Relaxed surfaces of SnAs2O7 (R-3)

Miller indices refer to the conventional cell with roughly a = 5.1 Å, c = 20.1 Å. A slab's termination, or an adsorbate's site, needn't be the most stable one. Unless it was free, the lattice is the bulk crystal's, which may come from another functional.

A (01-12) slab (6 As, 21 O and 3 Sn atoms), relaxed in r2SCAN+rVV10 with the first 10 atoms held:
30
Lattice="5.1065 0 0 0 7.293 0 0 0 26.0757" pbc="T T F"
O 3.256 1.437 11.185
O 1.61 3.576 12.282
As 0 4.016 12.348
O 0.906 0.776 12.68
Sn 2.553 1.93 13.038
O 0 5.576 13.038
O 4.2 3.083 13.396
As 0 7.136 13.727
O 3.497 0.284 13.794
O 1.85 2.423 14.891
O 1.491 5.146 7.733
O 4.065 5.745 8.617
O 2.416 0.469 8.655
O 3.895 2.754 8.656
As 2.432 6.029 8.859
Sn 0.216 4.251 9.148
As 2.808 1.903 9.616
O 1.296 2.612 9.598
O 1.586 5.554 10.231
O 4.32 4.177 10.895
O 0.787 6.975 15.181
O 3.521 5.598 15.845
O 3.81 1.247 16.478
As 2.298 1.957 16.459
Sn 4.89 6.901 16.927
As 2.674 5.124 17.217
O 1.211 1.105 17.419
O 2.69 3.39 17.421
O 1.041 5.407 17.458
O 3.615 6.006 18.343

A (01-12) slab (10 As, 35 O and 5 Sn atoms), relaxed in r2SCAN+rVV10 with the first 18 atoms held:
50
Lattice="5.1065 0 0 0 7.293 0 0 0 34.1654" pbc="T T F"
O 4.2 3.083 13.396
As 0 7.136 13.727
O 3.497 0.284 13.794
O 1.85 2.423 14.891
O 0.703 6.942 15.23
O 4.163 1.788 16.327
As 2.553 2.228 16.393
O 3.46 6.281 16.725
Sn 0 0.142 17.083
O 2.553 3.788 17.083
O 1.647 1.295 17.441
As 2.553 5.349 17.772
O 0.944 5.789 17.839
O 4.403 0.635 18.936
O 3.256 5.154 19.275
O 1.61 0 20.372
As 0 0.44 20.438
O 0.906 4.494 20.77
O 1.401 5.292 7.747
O 2.309 0.631 8.541
O 3.773 2.98 8.622
O 3.982 5.931 8.679
As 2.338 6.202 8.851
Sn 0.123 4.424 9.182
As 2.698 2.054 9.522
O 1.181 2.752 9.553
O 1.504 5.742 10.238
O 3.186 1.501 11.035
O 4.313 4.308 10.975
O 1.605 3.565 12.279
As 0.014 4.041 12.408
O 0.898 0.769 12.66
Sn 2.558 1.923 13.003
O 0.084 5.518 13.229
O 5.022 2.059 20.937
Sn 2.549 5.654 21.162
O 4.209 6.808 21.506
As 5.093 3.536 21.757
O 3.502 4.012 21.886
O 1.92 6.076 23.13
O 0.793 3.268 23.191
O 3.602 1.835 23.927
O 3.926 4.825 24.612
As 2.408 5.523 24.644
Sn 4.984 3.153 24.983
As 2.768 1.375 25.315
O 1.124 1.646 25.486
O 1.334 4.597 25.544
O 2.798 6.946 25.625
O 3.705 2.284 26.418
